Relaxed crystal structures

Sc7PI12 (R-3), relaxed in r2SCAN+rVV10:
{"group": "R-3", "cell": {"a": 14.834, "c": 9.933}, "sites": [["Sc", "3a", 0, 0, 0], ["Sc", "18f", 0.0441, 0.1552, 0.3595], ["P", "3b", 0, 0, 0.5], ["I", "18f", 0.0237, 0.5874, 0.1639], ["I", "18f", 0.0519, 0.1809, 0.8343]]}

YCoSc6Br12 (R-3), relaxed in r2SCAN+rVV10:
{"group": "R-3", "cell": {"a": 13.772, "c": 9.748}, "sites": [["Co", "3a", 0, 0, 0], ["Y", "3b", 0, 0, 0.5], ["Sc", "18f", 0.0437, 0.1609, 0.8627], ["Br", "18f", 0.0186, 0.5854, 0.6586], ["Br", "18f", 0.0515, 0.1817, 0.3292]]}

La7CuBr12 (R-3), relaxed in r2SCAN+rVV10:
{"group": "R-3", "cell": {"a": 15.37, "c": 10.043}, "sites": [["La", "3a", 0, 0, 0], ["La", "18f", 0.0448, 0.1674, 0.3304], ["Cu", "3b", 0, 0, 0.5], ["Br", "18f", 0.0286, 0.5915, 0.1625], ["Br", "18f", 0.0513, 0.1922, 0.8506]]}

La7TeBr12 (R-3), relaxed in r2SCAN+rVV10:
{"group": "R-3", "cell": {"a": 15.453, "c": 10.141}, "sites": [["La", "3a", 0, 0, 0], ["La", "18f", 0.0485, 0.1729, 0.3246], ["Te", "3b", 0, 0, 0.5], ["Br", "18f", 0.0286, 0.5928, 0.1654], ["Br", "18f", 0.053, 0.191, 0.8503]]}

La7TeI12 (R-3), relaxed in r2SCAN+rVV10:
{"group": "R-3", "cell": {"a": 16.25, "c": 10.735}, "sites": [["La", "3a", 0, 0, 0], ["La", "18f", 0.049, 0.1681, 0.3335], ["Te", "3b", 0, 0, 0.5], ["I", "18f", 0.0243, 0.592, 0.167], ["I", "18f", 0.0554, 0.193, 0.8462]]}

Y7CuI12 (R-3), relaxed in r2SCAN+rVV10:
{"group": "R-3", "cell": {"a": 15.404, "c": 10.357}, "sites": [["Y", "3a", 0, 0, 0], ["Y", "18f", 0.0447, 0.1588, 0.3483], ["Cu", "3b", 0, 0, 0.5], ["I", "18f", 0.0194, 0.5868, 0.1626], ["I", "18f", 0.0533, 0.189, 0.8424]]}

Tb7CoI12 (R-3), relaxed in r2SCAN+rVV10:
{"group": "R-3", "cell": {"a": 15.34, "c": 10.715}, "sites": [["Tb", "3a", 0, 0, 0], ["Tb", "18f", 0.043, 0.1563, 0.3629], ["Co", "3b", 0, 0, 0.5], ["I", "18f", 0.0162, 0.5874, 0.1601], ["I", "18f", 0.0508, 0.1819, 0.8389]]}

TbCoSc6I12 (R-3), relaxed in r2SCAN+rVV10:
{"group": "R-3", "cell": {"a": 14.856, "c": 10.376}, "sites": [["Tb", "3a", 0, 0, 0], ["Sc", "18f", 0.0421, 0.1509, 0.3698], ["Co", "3b", 0, 0, 0.5], ["I", "18f", 0.0214, 0.5862, 0.1614], ["I", "18f", 0.0526, 0.1831, 0.8276]]}

Sn7TeI12 (R-3), relaxed in r2SCAN+rVV10:
{"group": "R-3", "cell": {"a": 16.056, "c": 10.916}, "sites": [["Sn", "3a", 0, 0, 0], ["Sn", "18f", 0.0571, 0.1816, 0.3322], ["Te", "3b", 0, 0, 0.5], ["I", "18f", 0.0264, 0.5928, 0.1664], ["I", "18f", 0.0522, 0.1831, 0.835]]}

Ca7TeBr12 (R-3), relaxed in r2SCAN+rVV10:
{"group": "R-3", "cell": {"a": 15.106, "c": 10.263}, "sites": [["Ca", "3a", 0, 0, 0], ["Ca", "18f", 0.0446, 0.185, 0.3235], ["Te", "3b", 0, 0, 0.5], ["Br", "18f", 0.0318, 0.5855, 0.1606], ["Br", "18f", 0.0433, 0.1708, 0.8331]]}

Mg7TeBr12 (R-3), relaxed in r2SCAN+rVV10:
{"group": "R-3", "cell": {"a": 13.992, "c": 9.503}, "sites": [["Mg", "3a", 0, 0, 0], ["Mg", "18f", 0.0555, 0.1853, 0.3195], ["Te", "3b", 0, 0, 0.5], ["Br", "18f", 0.0296, 0.5873, 0.1572], ["Br", "18f", 0.0544, 0.1749, 0.8359]]}
